Relaxed structures: Fm-3m PbSe(110) on P2/c InNbO4(110)

3 cells of PbSe(110) on 2 of InNbO4(110), with [1-1-2] along [1-10]; the film is strained by +0.4% and −3.4% in the plane and +1.5% along its normal. The learned potential PET-MAD placed the film on the substrate, for up to three pairs of terminations. DFT then relaxed up to 6 Å on each side of the interface, with the rest of the substrate held and the rest of the film rigid, and the same atoms of each slab alone.

The interface (20 In, 20 Nb, 80 O, 33 Pb and 33 Se atoms), relaxed in r2SCAN+rVV10:
186
Lattice="-0.0866 7.5468 0 -10.2926 0 0 0 0 56" pbc="T T F"
O -9.011 1.048 6.855
O -3.864 1.048 6.855
O -8.536 4.556 6.912
O -3.389 4.556 6.912
In -8.753 6.582 7.485
In -3.607 6.582 7.485
Nb -9.021 2.817 7.565
Nb -3.875 2.817 7.565
O -5.59 3.191 7.967
O -0.444 3.191 7.967
O -6.895 7.212 8.108
O -1.748 7.212 8.108
O -8.146 2.551 9.196
O -3 2.551 9.196
O -9.767 6.237 9.286
O -4.621 6.237 9.286
Nb -6.291 7.186 9.829
Nb -1.145 7.186 9.829
In -6.312 3.42 9.905
In -1.166 3.42 9.905
O -5.476 1.367 10.086
O -0.329 1.367 10.086
O -7.24 5.285 10.111
O -2.094 5.285 10.111
O -7.852 0.002 10.901
O -2.705 0.002 10.901
O -9.665 3.933 10.967
O -4.519 3.933 10.967
In -8.863 1.82 11.192
In -3.717 1.82 11.192
Nb -8.872 5.631 11.178
Nb -3.726 5.631 11.178
O -5.344 6.615 11.696
O -0.197 6.615 11.696
O -7.101 2.847 11.86
O -1.954 2.847 11.86
O -8.119 5.521 12.9
O -2.973 5.521 12.9
O -9.83 1.754 13.053
O -4.684 1.754 13.053
Nb -6.303 2.767 13.568
Nb -1.157 2.767 13.568
In -6.346 6.555 13.555
In -1.2 6.555 13.555
O -7.257 0.854 13.807
O -2.11 0.854 13.807
O -5.546 4.478 13.774
O -0.4 4.478 13.774
O -7.922 3.097 14.655
O -2.776 3.097 14.655
O -9.719 7.02 14.688
O -4.573 7.02 14.688
Nb -8.876 1.184 14.895
Nb -3.73 1.184 14.895
In -8.919 4.943 14.907
In -3.773 4.943 14.907
O -5.349 2.197 15.41
O -0.203 2.197 15.41
O -7.146 5.977 15.563
O -2 5.977 15.563
O -8.119 1.089 16.615
O -2.973 1.089 16.615
O -9.916 4.869 16.768
O -4.77 4.869 16.768
In -6.346 2.123 17.271
In -1.2 2.123 17.271
Nb -6.389 5.882 17.284
Nb -1.243 5.882 17.284
O -5.546 0.046 17.49
O -0.4 0.046 17.49
O -7.343 3.969 17.523
O -2.197 3.969 17.523
O -9.719 2.589 18.404
O -4.573 2.589 18.404
O -8.009 6.212 18.371
O -2.863 6.212 18.371
In -8.919 0.511 18.623
In -3.773 0.511 18.623
Nb -8.963 4.299 18.61
Nb -3.816 4.299 18.61
O -5.436 5.312 19.125
O -0.29 5.312 19.125
O -7.146 1.545 19.278
O -2 1.545 19.278
O -8.182 4.237 20.328
O -3.04 4.188 20.305
O -9.909 0.435 20.522
O -4.779 0.434 20.476
Nb -6.377 1.418 20.989
Nb -1.253 1.431 21.005
In -1.272 5.233 20.967
In -6.407 5.274 20.99
O -5.664 3.163 21.192
O -2.267 7.08 21.233
O -0.441 3.119 21.254
O -7.428 7.076 21.307
O -7.972 1.753 22.137
O -2.866 1.784 22.069
O -4.653 5.714 22.094
O -9.843 5.661 22.218
In -8.895 3.619 22.282
In -3.898 3.612 22.287
Nb -9.085 7.402 22.405
Nb -3.856 7.402 22.383
O -5.379 0.936 22.848
O -2.116 4.605 22.844
O -0.358 0.803 22.95
O -7.17 4.646 23.046
O -3.135 7.33 24.054
O -8.44 7.416 24.118
O -9.628 3.573 24.233
O -4.687 3.791 24.22
Nb -1.121 4.117 24.362
In -6.509 0.716 24.56
Nb -6.272 4.525 24.677
In -1.308 0.549 24.846
O -5.826 6.321 24.924
O -1.864 2.625 25.086
O -6.984 2.628 25.283
O -1.176 5.584 25.447
Pb -8.892 2.821 26.595
Se -7.664 5.24 27.107
Se -0.848 0.449 27.371
Se -4.28 2.887 27.405
Pb -2.575 5.532 27.385
Pb -5.805 0.547 27.601
Se -7.728 1.645 29.343
Pb -6.022 4.154 29.328
Se -0.878 4.244 29.317
Pb -2.541 1.818 29.405
Pb -9.387 6.598 29.356
Se -4.401 6.766 29.523
Se -0.757 0.348 31.613
Pb -2.538 5.437 31.645
Pb -5.992 0.437 31.697
Pb -9.437 2.94 31.656
Se -4.301 2.928 31.698
Se -7.793 5.438 31.673
Se -7.724 1.672 33.819
Pb -2.577 1.672 33.819
Pb -6.037 4.188 33.819
Se -0.891 4.188 33.819
Pb -9.497 6.703 33.819
Se -4.351 6.703 33.819
Pb -5.994 0.414 36.025
Se -0.848 0.414 36.025
Pb -9.454 2.93 36.025
Se -4.307 2.93 36.025
Se -7.767 5.446 36.025
Pb -2.621 5.446 36.025
Se -7.724 1.672 38.231
Pb -2.577 1.672 38.231
Pb -6.037 4.188 38.231
Se -0.891 4.188 38.231
Pb -9.497 6.703 38.231
Se -4.351 6.703 38.231
Pb -5.994 0.414 40.436
Se -0.848 0.414 40.436
Pb -9.454 2.93 40.436
Se -4.307 2.93 40.436
Se -7.767 5.446 40.436
Pb -2.621 5.446 40.436
Se -7.724 1.672 42.642
Pb -2.577 1.672 42.642
Pb -6.037 4.188 42.642
Se -0.891 4.188 42.642
Pb -9.497 6.703 42.642
Se -4.351 6.703 42.642
Se -0.848 0.404 44.745
Se -4.308 2.92 44.745
Se -7.767 5.435 44.745
Pb -5.993 0.425 44.753
Pb -9.452 2.94 44.753
Pb -2.62 5.456 44.753
Se -7.746 1.677 47.171
Pb -2.568 1.672 47.176
Pb -6.028 4.188 47.176
Se -0.914 4.192 47.171
Pb -9.488 6.704 47.176
Se -4.373 6.708 47.171
Se -0.876 0.347 49.148
Pb -5.928 0.562 49.13
Se -4.336 2.863 49.148
Pb -9.388 3.078 49.13
Se -7.796 5.378 49.148
Pb -2.555 5.593 49.13

The strained slab of Fm-3m PbSe(110) alone (33 Pb and 33 Se atoms), relaxed in r2SCAN+rVV10:
66
Lattice="-0.0866 7.5468 0 -10.2926 0 0 0 0 35.84" pbc="T T F"
Se -0.858 0.375 7.005
Se -4.317 2.891 7.005
Se -7.777 5.406 7.005
Pb -5.931 0.553 7.067
Pb -9.39 3.069 7.066
Pb -2.558 5.584 7.066
Se -7.743 1.687 9.006
Pb -2.558 1.691 8.973
Pb -6.018 4.206 8.973
Se -0.91 4.203 9.006
Pb -9.478 6.722 8.973
Se -4.37 6.718 9.006
Se -0.863 0.383 11.403
Pb -5.983 0.456 11.418
Se -4.323 2.899 11.403
Pb -9.443 2.971 11.417
Se -7.783 5.414 11.403
Pb -2.61 5.487 11.417
Se -7.731 1.672 13.512
Pb -2.584 1.672 13.512
Pb -6.044 4.188 13.512
Se -0.898 4.188 13.512
Pb -9.504 6.704 13.512
Se -4.357 6.704 13.512
Pb -6.001 0.415 15.718
Se -0.855 0.415 15.718
Pb -9.46 2.93 15.718
Se -4.314 2.93 15.718
Se -7.774 5.446 15.718
Pb -2.628 5.446 15.718
Se -7.731 1.672 17.924
Pb -2.584 1.672 17.924
Pb -6.044 4.188 17.924
Se -0.898 4.188 17.924
Pb -9.504 6.704 17.924
Se -4.357 6.704 17.924
Pb -6.001 0.415 20.129
Se -0.855 0.415 20.129
Pb -9.46 2.93 20.129
Se -4.314 2.93 20.129
Se -7.774 5.446 20.129
Pb -2.628 5.446 20.129
Se -7.731 1.672 22.335
Pb -2.584 1.672 22.335
Pb -6.044 4.188 22.335
Se -0.898 4.188 22.335
Pb -9.504 6.704 22.335
Se -4.357 6.704 22.335
Pb -6 0.425 24.446
Se -0.855 0.404 24.438
Pb -9.459 2.941 24.446
Se -4.314 2.92 24.438
Se -7.774 5.436 24.438
Pb -2.627 5.456 24.446
Se -7.753 1.677 26.864
Pb -2.575 1.672 26.869
Pb -6.035 4.188 26.869
Se -0.92 4.193 26.864
Pb -9.494 6.704 26.869
Se -4.38 6.708 26.864
Se -0.883 0.347 28.841
Pb -5.935 0.562 28.823
Se -4.343 2.863 28.841
Pb -9.395 3.078 28.823
Se -7.803 5.378 28.841
Pb -2.562 5.594 28.823
